Relaxed structures: R3m BaTiO3(11-20) on I-42d CuBSe2(101)

4 cells of BaTiO3(11-20) on 3 of CuBSe2(101), with [1-10-4] along [1-3-1]; the film is strained by −1.1% and −3.0% in the plane and +1.3% along its normal. The learned potential PET-MAD placed the film on the substrate, for up to three pairs of terminations. DFT then relaxed up to 6 Å on each side of the interface, with the rest of the substrate held and the rest of the film rigid, and the same atoms of each slab alone.

The interface (24 B, 28 Ba, 24 Cu, 84 O, 48 Se and 28 Ti atoms), relaxed in r2SCAN+rVV10:
236
Lattice="7.91 5.4954 0 -7.91 5.4954 0 0 0 51.84" pbc="T T F"
Se -3.314 2.655 6.707
Se 1.959 2.655 6.707
Se -0.678 8.151 6.707
Cu 0.083 1.523 6.977
Cu -2.554 7.018 6.977
Cu 2.72 7.018 6.977
Cu -5.023 3.924 7.759
Cu 0.25 3.924 7.759
Cu 5.524 3.924 7.759
Se -4.029 6.006 8.309
Se 1.244 6.006 8.309
Se 6.517 6.006 8.309
B -2.696 2.156 8.608
B 2.577 2.156 8.608
B -0.06 7.652 8.608
Se -1.565 3.82 9.236
Se 3.709 3.82 9.236
Se 1.072 9.315 9.236
B 0.003 0.025 9.806
B -2.634 5.52 9.806
B 2.639 5.52 9.806
Se 1.303 1.599 10.172
Se -1.333 7.095 10.172
Se 3.94 7.095 10.172
Cu -0.002 3.41 10.962
Cu -2.639 8.906 10.962
Cu 2.634 8.906 10.962
Se -3.711 5.089 11.537
Se 1.562 5.089 11.537
Se 6.835 5.089 11.537
Cu -5.273 6.781 12.112
Cu 0 6.781 12.112
Cu 5.273 6.781 12.112
Se -1.318 3.092 12.904
Se 3.955 3.092 12.904
Se 1.318 8.588 12.904
B -2.637 4.666 13.268
B 2.637 4.666 13.268
B 0 10.161 13.268
Se 1.075 0.86 13.847
Se -1.562 6.356 13.847
Se 3.712 6.356 13.847
B 0 2.55 14.425
B -2.637 8.046 14.425
B 2.637 8.046 14.425
Se -3.955 4.124 14.79
Se 1.318 4.124 14.79
Se -1.318 9.619 14.79
Cu -5.273 5.931 15.582
Cu 0 5.931 15.582
Cu 5.273 5.931 15.582
Se -1.075 2.125 16.16
Se -3.712 7.621 16.16
Se 1.562 7.621 16.16
Cu -2.637 3.815 16.738
Cu 2.637 3.815 16.738
Cu 0 9.311 16.738
Se -6.592 5.622 17.53
Se -1.318 5.622 17.53
Se 3.955 5.622 17.53
B 0 1.7 17.895
B -2.637 7.196 17.895
B 2.637 7.196 17.895
Se -4.198 3.39 18.474
Se 1.075 3.39 18.474
Se -1.562 8.886 18.474
B -0.003 5.077 19.046
B -5.268 5.091 19.062
B 5.261 5.074 19.052
Se -1.311 1.136 19.431
Se -3.972 6.692 19.403
Se 1.313 6.655 19.423
Cu -2.614 2.964 20.191
Cu 0.012 8.477 20.231
Cu 2.541 2.932 20.299
Se -1.084 4.687 20.75
Se 4.18 4.622 20.759
Se -6.319 4.683 20.805
Cu -2.515 6.465 21.249
Cu 0.05 0.925 21.385
Cu 2.561 6.242 21.401
Se 3.918 8.064 22.079
Se -1.252 8.213 22.212
Se 1.288 2.675 22.262
B 0.032 4.234 22.467
B -5.201 4.254 22.52
B 5.3 4.259 22.467
Se -3.882 5.774 23.014
B -2.384 2.19 23.127
Se 6.373 5.897 23.146
Se 1.06 5.886 23.197
B -0.003 7.632 23.875
Se -1.339 3.683 23.977
Se 3.955 3.758 23.962
Se 1.521 9.227 24.064
B -4.418 7.314 24.151
O -0.574 7.458 25.119
O -4.73 6.995 25.413
O 3.285 6.793 25.622
O -0.543 1.195 25.736
Ba 1.268 5.491 26.449
Ba -2.634 5.492 26.529
Ba 5.285 5.468 26.463
Ba -6.526 5.491 26.728
Ti -0.652 2.54 26.789
O -2.621 2.814 26.771
O 1.358 2.883 26.805
Ti 3.295 8.029 26.824
O -2.635 8.259 26.824
Ti -0.643 8.199 26.929
O 1.307 8.278 26.926
Ti 3.294 2.723 26.983
O -0.66 4.241 28.132
O 3.321 4.245 28.076
O -4.534 4.266 28.126
O -0.67 6.851 28.092
O -0.667 9.692 28.078
O -4.604 6.938 28.208
O -0.625 1.456 28.322
O 3.33 6.935 28.295
Ba -2.631 2.746 29.593
Ba 1.309 2.749 29.647
Ti -4.62 5.396 29.623
Ti -0.686 5.389 29.584
O -6.547 5.5 29.597
O -2.602 5.541 29.617
O 1.354 5.515 29.596
Ti 3.26 5.474 29.631
O 5.314 5.503 29.61
Ti 7.209 5.483 29.635
Ba 1.315 8.233 29.645
Ba -2.622 8.242 29.665
O -4.583 4.128 31.004
O -0.634 4.135 30.995
O 3.323 4.14 30.988
O -0.627 6.909 31.048
O -0.63 9.64 30.999
O -0.634 1.375 31.076
O -4.59 6.895 31.064
O 3.319 6.874 31.067
Ti -0.712 2.663 32.471
Ti 3.243 2.664 32.471
O -2.579 2.774 32.473
O 1.376 2.774 32.473
Ba -6.599 5.473 32.472
Ba -2.644 5.473 32.472
Ba 1.311 5.473 32.472
Ba 5.266 5.473 32.472
Ti -0.712 8.159 32.471
Ti 3.243 8.159 32.471
O -2.579 8.27 32.473
O 1.376 8.27 32.473
O -0.629 1.429 33.894
O -4.582 4.176 33.918
O -0.627 4.176 33.918
O 3.328 4.176 33.918
O -4.584 6.924 33.894
O -0.629 6.924 33.894
O 3.326 6.924 33.894
O -0.627 9.671 33.918
Ba -2.644 2.725 35.336
Ba 1.311 2.725 35.336
Ti -4.667 5.411 35.334
Ti -0.712 5.411 35.334
Ti 3.243 5.411 35.334
Ti 7.198 5.411 35.334
O -6.534 5.522 35.337
O -2.579 5.522 35.337
O 1.376 5.522 35.337
O 5.331 5.522 35.337
Ba -2.644 8.22 35.336
Ba 1.311 8.22 35.336
O -0.627 1.428 36.782
O -4.584 4.176 36.757
O -0.629 4.176 36.757
O 3.326 4.176 36.757
O -4.582 6.923 36.782
O -0.627 6.923 36.782
O 3.328 6.923 36.782
O -0.629 9.672 36.757
Ti -0.712 2.663 38.198
Ti 3.243 2.664 38.198
O -2.579 2.774 38.2
O 1.376 2.774 38.2
Ba -6.599 5.473 38.199
Ba -2.644 5.473 38.199
Ba 1.311 5.473 38.199
Ba 5.266 5.473 38.199
Ti -0.712 8.159 38.198
Ti 3.243 8.159 38.198
O -2.579 8.27 38.2
O 1.376 8.27 38.2
O -0.629 1.429 39.621
O -4.582 4.176 39.645
O -0.627 4.176 39.645
O 3.328 4.176 39.645
O -4.584 6.924 39.621
O -0.629 6.924 39.621
O 3.326 6.924 39.621
O -0.627 9.671 39.645
Ba -2.637 2.747 41.029
Ba 1.318 2.747 41.029
Ba -2.637 8.242 41.029
Ba 1.318 8.242 41.029
Ti -4.654 5.411 41.076
Ti -0.7 5.412 41.076
Ti 3.255 5.412 41.076
Ti 7.21 5.412 41.076
O -6.545 5.531 41.071
O -2.59 5.531 41.071
O 1.365 5.531 41.071
O 5.32 5.531 41.071
O -0.632 1.439 42.422
O -4.587 6.934 42.422
O -0.632 6.934 42.422
O 3.323 6.934 42.422
O -4.585 4.25 42.539
O -0.63 4.25 42.539
O 3.325 4.25 42.539
O -0.63 9.745 42.539
Ti -0.652 2.561 43.829
Ti 3.303 2.561 43.829
Ti -0.652 8.056 43.829
Ti 3.303 8.056 43.829
O -2.607 2.898 43.927
O 1.348 2.898 43.927
O -2.607 8.393 43.927
O 1.348 8.393 43.927
Ba -6.578 5.514 44.075
Ba -2.623 5.514 44.075
Ba 1.332 5.514 44.075
Ba 5.287 5.514 44.075
O -0.636 1.367 45.107
O -4.591 6.862 45.107
O -0.636 6.862 45.107
O 3.319 6.862 45.107

The strained slab of R3m BaTiO3(11-20) alone (28 Ba, 84 O and 28 Ti atoms), relaxed in r2SCAN+rVV10:
140
Lattice="7.91 5.4954 0 -7.91 5.4954 0 0 0 33.6" pbc="T T F"
O -0.623 1.34 7.041
O -4.578 6.836 7.04
O -0.623 6.835 7.041
O 3.332 6.835 7.041
Ba -6.56 5.497 8.077
Ba -2.606 5.497 8.076
Ba 1.349 5.497 8.079
Ba 5.304 5.497 8.076
O -2.598 2.875 8.217
O 1.357 2.875 8.218
O -2.598 8.37 8.218
O 1.357 8.371 8.218
Ti -0.628 2.543 8.306
Ti 3.327 2.543 8.306
Ti -0.628 8.038 8.305
Ti 3.327 8.038 8.305
O -4.571 4.237 9.591
O -0.617 4.237 9.591
O 3.338 4.237 9.591
O -0.617 9.732 9.591
O -0.618 1.428 9.724
O -4.572 6.923 9.724
O -0.617 6.923 9.724
O 3.338 6.923 9.724
Ba -2.618 2.73 11.098
Ba 1.336 2.73 11.098
Ti -4.634 5.394 11.064
Ti -0.679 5.394 11.064
Ti 3.276 5.394 11.064
Ti 7.231 5.394 11.064
O -6.533 5.516 11.065
O -2.577 5.516 11.066
O 1.378 5.515 11.065
O 5.332 5.516 11.065
Ba -2.619 8.226 11.098
Ba 1.337 8.226 11.098
O -0.613 1.393 12.541
O -4.568 4.133 12.465
O -0.613 4.133 12.465
O 3.342 4.133 12.465
O -4.568 6.888 12.541
O -0.613 6.888 12.541
O 3.342 6.888 12.541
O -0.614 9.628 12.465
Ti -0.696 2.653 13.934
Ti 3.259 2.653 13.934
O -2.563 2.764 13.936
O 1.392 2.764 13.936
Ba -6.583 5.462 13.935
Ba -2.628 5.462 13.935
Ba 1.327 5.462 13.935
Ba 5.282 5.462 13.935
Ti -0.696 8.148 13.934
Ti 3.259 8.148 13.934
O -2.563 8.259 13.936
O 1.392 8.259 13.936
O -0.613 1.418 15.357
O -4.566 4.165 15.381
O -0.611 4.165 15.381
O 3.344 4.165 15.381
O -4.568 6.913 15.357
O -0.613 6.913 15.357
O 3.342 6.913 15.357
O -0.611 9.661 15.381
Ba -2.628 2.714 16.799
Ba 1.327 2.714 16.799
Ti -4.651 5.401 16.797
Ti -0.696 5.401 16.797
Ti 3.259 5.401 16.797
Ti 7.214 5.401 16.797
O -6.518 5.511 16.8
O -2.563 5.511 16.8
O 1.392 5.511 16.8
O 5.347 5.511 16.8
Ba -2.628 8.21 16.799
Ba 1.327 8.21 16.799
O -0.611 1.417 18.245
O -4.568 4.166 18.22
O -0.613 4.166 18.22
O 3.342 4.166 18.22
O -4.566 6.913 18.245
O -0.611 6.913 18.245
O 3.344 6.913 18.245
O -0.613 9.661 18.22
Ti -0.696 2.653 19.661
Ti 3.259 2.653 19.661
O -2.563 2.764 19.663
O 1.392 2.764 19.663
Ba -6.583 5.462 19.662
Ba -2.628 5.462 19.662
Ba 1.327 5.462 19.662
Ba 5.282 5.462 19.662
Ti -0.696 8.148 19.661
Ti 3.259 8.148 19.661
O -2.563 8.259 19.663
O 1.392 8.259 19.663
O -0.613 1.418 21.084
O -4.566 4.165 21.108
O -0.611 4.165 21.108
O 3.344 4.165 21.108
O -4.568 6.913 21.084
O -0.613 6.913 21.084
O 3.342 6.913 21.084
O -0.611 9.661 21.108
Ba -2.621 2.736 22.492
Ba 1.334 2.736 22.492
Ti -4.638 5.401 22.539
Ti -0.683 5.401 22.539
Ti 3.272 5.401 22.539
Ti 7.227 5.401 22.539
O -6.529 5.52 22.534
O -2.574 5.52 22.534
O 1.381 5.52 22.534
O 5.336 5.52 22.534
Ba -2.621 8.232 22.492
Ba 1.334 8.232 22.492
O -0.616 1.428 23.885
O -4.571 6.924 23.885
O -0.616 6.924 23.885
O 3.339 6.924 23.885
O -4.569 4.239 24.002
O -0.614 4.239 24.002
O 3.341 4.239 24.002
O -0.614 9.735 24.002
Ti -0.636 2.55 25.292
Ti 3.319 2.55 25.292
Ti -0.636 8.046 25.292
Ti 3.319 8.046 25.292
O -2.59 2.887 25.39
O 1.364 2.887 25.39
O -2.59 8.383 25.39
O 1.364 8.383 25.39
Ba -6.561 5.504 25.538
Ba -2.607 5.504 25.538
Ba 1.348 5.504 25.538
Ba 5.303 5.504 25.538
O -0.62 1.356 26.57
O -4.575 6.851 26.57
O -0.62 6.851 26.57
O 3.335 6.851 26.57

The interface (24 B, 28 Ba, 24 Cu, 84 O, 48 Se and 28 Ti atoms), relaxed in r2SCAN+rVV10:
236
Lattice="7.91 5.4954 0 -7.91 5.4954 0 0 0 51.84" pbc="T T F"
Se -3.991 6.02 6.761
Se 1.282 6.02 6.761
Se 6.555 6.02 6.761
Se -1.547 3.812 7.459
Se 3.727 3.812 7.459
Se 1.09 9.307 7.459
B -2.347 1.992 7.645
B -4.984 7.487 7.645
B 0.29 7.487 7.645
B -2.644 5.412 8.18
B 2.629 5.412 8.18
B -0.008 10.907 8.18
Se 1.237 1.632 8.575
Se -1.399 7.128 8.575
Se 3.874 7.128 8.575
Cu -0.058 3.471 9.307
Cu -2.695 8.966 9.307
Cu 2.579 8.966 9.307
Se -3.705 5.069 9.934
Se 1.568 5.069 9.934
Se 6.841 5.069 9.934
Cu -5.27 6.785 10.466
Cu 0.004 6.785 10.466
Cu 5.277 6.785 10.466
Se -1.321 3.096 11.282
Se 3.953 3.096 11.282
Se 1.316 8.592 11.282
B -2.639 4.658 11.658
B 2.634 4.658 11.658
B -0.002 10.153 11.658
Se 1.075 0.86 12.226
Se -1.562 6.356 12.226
Se 3.712 6.356 12.226
B 0 2.55 12.804
B -2.637 8.046 12.804
B 2.637 8.046 12.804
Se -3.955 4.124 13.169
Se 1.318 4.124 13.169
Se -1.318 9.619 13.169
Cu -5.273 5.931 13.961
Cu 0 5.931 13.961
Cu 5.273 5.931 13.961
Se -1.075 2.125 14.539
Se -3.712 7.621 14.539
Se 1.562 7.621 14.539
Cu -2.637 3.815 15.118
Cu 2.637 3.815 15.118
Cu 0 9.311 15.118
Se -6.592 5.622 15.909
Se -1.318 5.622 15.909
Se 3.955 5.622 15.909
B 0 1.7 16.274
B -2.637 7.196 16.274
B 2.637 7.196 16.274
Se -4.198 3.39 16.853
Se 1.075 3.39 16.853
Se -1.562 8.886 16.853
B -5.273 5.08 17.431
B 0 5.08 17.431
B 5.273 5.08 17.431
Se -1.318 1.158 17.796
Se -3.955 6.654 17.796
Se 1.318 6.654 17.796
Cu -2.637 2.965 18.588
Cu 2.637 2.965 18.588
Cu 0 8.461 18.588
Se -1.107 4.673 19.149
Se -6.36 4.662 19.162
Se 4.208 4.679 19.161
Cu -0.103 0.785 19.801
Cu -2.666 6.346 19.771
Cu 2.562 6.306 19.81
Se 1.23 2.637 20.433
Se 3.943 8.11 20.5
Se -1.316 8.156 20.505
B -5.283 4.193 20.881
B -0.063 4.199 20.877
B 5.289 4.223 20.879
Se -4.245 5.901 21.472
Se 0.962 5.907 21.535
Se 6.374 5.857 21.646
B 2.506 2.094 21.931
B -2.7 2.086 22.064
B -0.081 7.658 22.082
Se 3.89 3.643 22.275
Se -1.384 3.687 22.4
Se 1.32 9.203 22.423
Cu 2.851 5.659 22.786
Cu -2.493 5.699 23.002
Cu 0.016 10.928 23.583
Se 1.701 1.719 23.74
Se 4.269 7.172 23.853
Se -1.005 7.341 23.882
Cu -4.851 3.722 24.039
Cu 0.222 3.381 24.119
Cu -2.767 8.794 24.246
O 4.049 4.347 25.438
O -0.098 10.192 25.45
O -0.049 4.584 25.537
O -4.008 4.702 25.472
Ba 1.958 6.019 26.236
Ba -5.991 6.025 26.637
Ba -2.016 6.022 26.62
Ba 5.847 6.018 26.565
O 1.952 8.656 26.661
O -2.03 3.183 26.8
Ti -4.002 3.451 26.791
Ti -0.069 8.964 26.77
O 1.943 3.238 26.886
Ti -0.067 3.419 26.925
Ti 3.848 3.389 26.932
O -1.942 8.671 26.891
O -0.041 1.793 28.091
O -3.973 7.282 28.092
O 0.038 7.275 28.077
O 3.879 7.305 28.089
O -4.009 4.599 28.198
O 3.933 4.647 28.214
O 0.011 10.104 28.198
O -0.059 4.609 28.261
Ti -0.11 0.612 29.585
Ba -2.051 3.304 29.623
O -5.936 6.024 29.584
O -1.993 6.026 29.568
O 1.96 6.007 29.624
O 5.924 6.021 29.569
Ti -4.046 6.108 29.602
Ti 3.831 6.141 29.553
Ti -0.076 6.15 29.551
Ba -2.021 8.805 29.61
Ba 1.917 8.792 29.571
Ba 1.913 3.313 29.651
O -0.031 1.896 30.968
O 3.932 4.637 31.049
O -3.983 4.652 31.039
O -3.981 7.395 30.974
O -0.03 7.408 30.971
O 3.928 7.404 30.974
O -0.028 10.144 31.038
O -0.035 4.64 31.06
O -1.978 3.271 32.444
O 1.977 3.271 32.444
Ti -4.066 3.382 32.442
Ti -0.111 3.382 32.442
Ti 3.844 3.382 32.442
Ba -5.999 6.069 32.443
Ba -2.044 6.069 32.443
Ba 1.911 6.069 32.443
Ba 5.866 6.069 32.443
O -1.978 8.767 32.444
O 1.977 8.767 32.444
Ti -0.111 8.878 32.442
O -0.026 1.87 33.889
O -3.984 4.617 33.865
O -0.029 4.617 33.865
O 3.926 4.617 33.865
O -3.981 7.366 33.889
O -0.026 7.366 33.889
O 3.929 7.366 33.889
O -0.029 10.113 33.865
Ti -0.111 0.635 35.306
Ba -2.044 3.321 35.307
Ba 1.911 3.321 35.307
O -5.933 6.019 35.308
O -1.978 6.019 35.308
O 1.977 6.019 35.308
O 5.932 6.019 35.308
Ti -4.066 6.13 35.306
Ti -0.111 6.13 35.306
Ti 3.844 6.13 35.306
Ba -2.044 8.816 35.307
Ba 1.911 8.816 35.307
O -0.029 1.869 36.728
O -3.984 7.365 36.728
O -0.029 7.365 36.728
O 3.926 7.365 36.728
O -3.981 4.618 36.753
O -0.026 4.618 36.753
O 3.929 4.618 36.753
O -0.026 10.113 36.753
O -1.978 3.271 38.172
O 1.977 3.271 38.172
Ti -4.066 3.382 38.169
Ti -0.111 3.382 38.169
Ti 3.844 3.382 38.169
Ba -5.999 6.069 38.17
Ba -2.044 6.069 38.17
Ba 1.911 6.069 38.17
Ba 5.866 6.069 38.17
O -1.978 8.767 38.172
O 1.977 8.767 38.172
Ti -0.111 8.878 38.169
O -0.026 1.87 39.617
O -3.984 4.617 39.592
O -0.029 4.617 39.592
O 3.926 4.617 39.592
O -3.981 7.366 39.617
O -0.026 7.366 39.617
O 3.929 7.366 39.617
O -0.029 10.113 39.592
Ti -0.099 0.634 41.047
Ba -2.036 3.299 41
Ba 1.919 3.299 41
O -5.944 6.011 41.042
O -1.989 6.011 41.042
O 1.966 6.011 41.042
O 5.921 6.011 41.042
Ti -4.054 6.13 41.047
Ti -0.099 6.13 41.047
Ti 3.856 6.13 41.047
Ba -2.036 8.795 41
Ba 1.919 8.795 41
O -3.987 4.607 42.393
O -0.032 4.607 42.393
O 3.923 4.607 42.393
O -0.032 10.102 42.393
O -0.029 1.796 42.51
O -3.984 7.291 42.51
O -0.029 7.291 42.51
O 3.926 7.291 42.51
Ti -4.006 3.485 43.8
Ti -0.051 3.485 43.8
Ti 3.904 3.485 43.8
Ti -0.051 8.98 43.8
O -2.006 3.148 43.898
O 1.949 3.148 43.898
O -2.006 8.644 43.898
O 1.949 8.644 43.898
Ba -5.977 6.027 44.047
Ba -2.022 6.027 44.047
Ba 1.933 6.027 44.047
Ba 5.888 6.027 44.047
O -3.99 4.679 45.078
O -0.035 4.679 45.078
O 3.92 4.679 45.078
O -0.035 10.175 45.078
